Relaxed structures from a DFT study of the aqueous cleavage of the Si-Si bond of Si(OH)2F-SiH3 (a cluster model of silicon) by HF; 3 further explicit waters

They can include metastable forms and fragments. Learned potentials proposed many of the starting structures.

The reactants' complex (2 F, 12 H, 5 O and 2 Si atoms, singlet), relaxed in B3LYP-D4 in a continuum of water:
21
pbc="F F F"
O 0.444 1.541 -1.491
Si 1.237 1.227 -0.097
O 0.21 1.079 1.167
F 2.151 2.552 0.127
Si 2.665 -0.621 -0.2
F -1.902 0.249 -1.615
O -1.273 -1.873 -0.816
O -0.664 -1.523 1.706
O -2.338 1.635 0.727
H -0.418 1.086 -1.647
H -0.739 1.396 1.063
H 3.792 -0.338 -1.124
H 1.899 -1.788 -0.71
H 3.203 -0.944 1.146
H -0.469 -2.161 -1.279
H -1.604 -0.774 -1.243
H -1.018 -1.786 0.161
H 0.043 -2.102 2.03
H -0.273 -0.621 1.682
H -2.567 2.564 0.567
H -2.38 1.204 -0.154

The products' complex (2 F, 12 H, 5 O and 2 Si atoms, singlet), relaxed in B3LYP-D4 in a continuum of water:
21
pbc="F F F"
O -1.805 0.433 -0.807
Si -2.451 -0.408 0.392
O -1.607 -0.549 1.744
F -3.877 0.196 0.822
Si 0.604 -1.693 -1.974
F -2.843 -1.842 -0.214
O -0.194 2.435 -0.388
O 2.171 1.245 0.384
O 0.991 -0.739 1.904
H -1.192 1.215 -0.628
H 0.122 -2.128 -0.643
H -0.516 -1.705 -2.945
H 1.182 -0.331 -1.883
H 1.656 -2.634 -2.436
H 2.628 0.891 -0.397
H -0.496 3.011 0.332
H 0.671 2.07 -0.084
H 2.829 1.798 0.835
H -0.601 -0.619 1.774
H 1.276 -0.612 2.821
H 1.451 -0.034 1.389

An intermediate (2 F, 12 H, 5 O and 2 Si atoms, singlet), relaxed in B3LYP-D4 in a continuum of water:
21
pbc="F F F"
O 0.538 0.924 -1.092
Si 0.419 -0.769 -0.928
O 1.196 -1.396 0.437
F 1.838 -0.981 -1.902
Si -0.906 -2.08 -2.356
F -1.006 -0.518 0.055
O 0.369 2.256 1.112
O -2.083 1.561 1.434
O 1.522 0.427 2.479
H 1.28 1.204 -1.65
H 2.093 -1.712 0.252
H -0.171 -2.706 -3.49
H -2.001 -1.256 -2.945
H -1.565 -3.181 -1.596
H 1.027 0.169 3.273
H -0.629 2.137 1.31
H 0.473 1.818 0.192
H -1.9 0.755 0.904
H -2.739 2.065 0.927
H 1.395 -0.314 1.833
H 0.849 1.599 1.75

An intermediate (2 F, 12 H, 5 O and 2 Si atoms, singlet), relaxed in B3LYP-D4 in a continuum of water:
21
pbc="F F F"
O 1.085 -0.088 0.247
Si 0.059 -1.233 -0.88
O -1.211 -1.068 0.199
F -0.786 -2.34 -1.869
Si 0.415 0.172 -2.723
F 1.154 -2.382 -0.468
O 1.433 -0.927 2.728
O -2.181 1.373 1.091
O 0.273 2.38 0.53
H 0.804 0.883 0.322
H -1.99 -1.598 -0.035
H 1.077 1.461 -2.394
H -0.887 0.471 -3.378
H 1.265 -0.544 -3.714
H 0.248 2.871 -0.305
H 0.695 -1.496 3
H 2.224 -1.479 2.839
H -2.364 1.325 2.042
H -1.877 0.469 0.841
H -0.672 2.168 0.744
H 1.236 -0.418 1.186

An intermediate (2 F, 12 H, 5 O and 2 Si atoms, singlet), relaxed in B3LYP-D4 in a continuum of water:
21
pbc="F F F"
O -1.044 -2.298 0.296
Si -2.092 -1.155 -0.134
O -1.444 0.254 -0.563
F -3.026 -1.762 -1.284
Si 1.076 0.483 -2.535
F -3.12 -0.86 1.059
O -0.787 2.004 1.444
O 1.384 -1.114 0.487
O 1.054 0.614 2.353
H -0.104 -2.017 0.442
H -0.568 0.274 -1.14
H 1.261 1.946 -2.89
H 2.53 0.043 -2.591
H 0.622 -0.047 -3.882
H 1.328 -0.624 -0.377
H -1.127 1.458 0.693
H -1.527 2.088 2.068
H 2.223 -1.605 0.467
H 1.853 1.161 2.466
H 1.251 -0.085 1.625
H 0.259 1.241 1.995
